Relaxed point defects in AgGaTeS (Cc)

Each is one defect in a periodic cell, named by the atoms that it adds and removes. Nearby atoms may have rearranged, and its site needn't be the most stable one. Unless it was free, the lattice is the bulk crystal's, which may come from another functional.

K in place of one Ga atom (Ag12Ga11KS12Te12, charge -2), relaxed in r2SCAN+rVV10:
48
Lattice="4.0274 8.545 -5.5661 -4.0274 8.545 5.5661 8.7504 -4.2725 5.5772" pbc="T T T"
Te 4.211 7.71 -3.994
Ga 6.489 7.692 -2.753
S 2.286 5.39 -1.642
Te 6.578 5.35 -1.597
S 6.356 9.403 -1.229
Te 2.263 9.747 -1.206
Ga 0.612 5.146 -0.122
Ag 4.288 5.562 -0.076
Ga 8.669 5.248 -0.033
Ga 4.406 9.325 0.055
Ag -0.075 9.701 0.215
Ga 0.237 14.045 0.228
S 0.946 3.175 0.783
S 8.54 3.328 1.297
Te 4.639 3.207 1.406
Te 4.565 11.59 1.38
S 0.068 12.02 1.357
Te 0.275 7.201 1.467
Te 8.891 7.23 1.505
S 4.356 7.537 1.524
K -1.02 3.898 2.728
Ag 2.112 11.348 2.665
Ga 6.817 3.257 2.823
Ag 10.462 3.325 2.844
Ag 6.488 7.158 2.785
Ga 2.465 7.531 2.837
Ga 6.709 11.801 2.806
Ga -1.688 11.953 2.798
Ag 6.505 -1.263 2.889
Ag 2.304 2.898 2.892
Te -1.492 9.627 3.922
S 2.377 9.387 4.222
Te 6.913 9.626 4.191
S 6.537 13.646 4.158
Te 6.958 1.114 4.295
S 6.637 5.09 4.261
Te 2.541 5.345 4.256
S -1.901 5.715 4.708
Ag 8.772 -3.13 5.226
Ag 4.516 9.729 5.527
Ga 4.776 5.158 5.6
Ga 0.504 9.541 5.587
Ag 4.493 1.013 5.686
Ag 0.308 5.634 5.859
S 4.508 3.296 6.927
Te 4.834 7.362 6.996
S 0.374 7.833 7.126
Ag 6.451 2.886 8.356

K in place of one Ga atom (Ag12Ga11KS12Te12), relaxed in r2SCAN+rVV10:
48
Lattice="4.0274 8.545 -5.5661 -4.0274 8.545 5.5661 8.7504 -4.2725 5.5772" pbc="T T T"
Te 4.351 7.813 -4.131
Ga 6.519 7.659 -2.689
K 3.309 11.428 -1.932
S 2.284 5.22 -1.64
Te 6.616 5.38 -1.455
S 6.242 9.406 -1.188
Te 1.881 8.908 -0.565
Ga 0.538 5.042 -0.18
Ag 4.242 5.49 -0.072
Ga 0.289 14.164 0.047
Ga 8.727 5.267 0.115
Ga 4.493 9.191 0.363
S 0.593 3.302 1.11
S 0.164 12.137 1.208
Te 0.582 7.326 1.313
Te 4.483 11.611 1.345
Te 4.688 3.147 1.37
S 8.585 3.339 1.413
Te 9.267 7.222 1.675
S 4.513 7.345 1.67
Ga -1.638 11.895 2.611
Ag 10.72 3.136 2.684
Ag 6.76 7.478 2.727
Ag 2.088 11.467 2.726
Ag 2.443 2.903 2.844
Ga 6.682 11.893 2.781
Ag 6.547 -1.164 2.938
Ga 6.812 3.256 2.875
Ga 2.645 7.455 3.012
Te -1.542 9.683 3.963
S 6.531 5.112 4.206
S -2.021 5.446 4.209
S 2.346 9.403 4.192
S 6.503 13.71 4.161
Te 6.786 9.79 4.268
Te 6.873 1.152 4.403
Te 2.415 5.284 4.361
Ag 8.618 6.549 4.608
Ag 8.712 -2.847 5.178
Ga 4.731 5.14 5.611
Ag -0.046 5.871 5.583
Ga 0.491 9.482 5.595
Ag 4.374 9.79 5.601
Ag 4.336 0.91 5.862
S 4.492 3.284 6.936
Te 4.822 7.371 6.952
S 0.373 7.763 7.13
Ag 6.637 3.076 8.228

K in place of one Ga atom (Ag12Ga11KS12Te12, charge -1, atomic moments summing to 0.6 μB), relaxed in r2SCAN+rVV10:
48
Lattice="4.0274 8.545 -5.5661 -4.0274 8.545 5.5661 8.7504 -4.2725 5.5772" pbc="T T T"
Te 4.319 7.799 -4.062
Ga 6.539 7.688 -2.704
K 3.282 11.58 -2.092
S 2.249 5.261 -1.612
Te 6.61 5.395 -1.478
S 6.334 9.432 -1.205
S 2.015 14.011 -1.16
Te 1.997 9.049 -0.584
Ga 0.534 5.076 -0.097
Ag 4.234 5.566 -0.079
Ga 8.705 5.285 0.105
Ga 4.488 9.259 0.228
Ga 0.251 14.141 0.163
S 0.697 3.207 1.004
Te 4.704 3.174 1.336
S 0.112 12.116 1.291
S 8.594 3.348 1.393
Te 0.375 7.244 1.39
Te 4.516 11.625 1.36
S 4.472 7.439 1.63
Te 9.146 7.263 1.662
Ag 2.101 11.442 2.714
Ga -1.682 11.9 2.708
Ag 2.457 2.926 2.835
Ag 10.662 3.218 2.77
Ag 6.639 7.306 2.844
Ga 6.69 11.887 2.797
Ag 6.526 -1.221 2.871
Ga 6.818 3.235 2.855
Ga 2.525 7.475 2.884
Te -1.538 9.621 3.927
S 2.347 9.385 4.178
Te 6.83 9.758 4.248
S 6.499 13.709 4.176
Te 6.892 1.096 4.334
S 6.604 5.049 4.269
Te 2.478 5.314 4.303
Ag 8.682 6.601 4.629
Ag 8.732 -2.977 5.167
Ag 4.401 9.805 5.549
Ga 4.748 5.153 5.6
Ga 0.486 9.5 5.562
Ag 0.085 5.703 5.706
Ag 4.443 0.995 5.801
Te 4.829 7.385 6.938
S 4.504 3.317 6.961
S 0.366 7.778 7.09
Ag 6.594 2.905 8.249
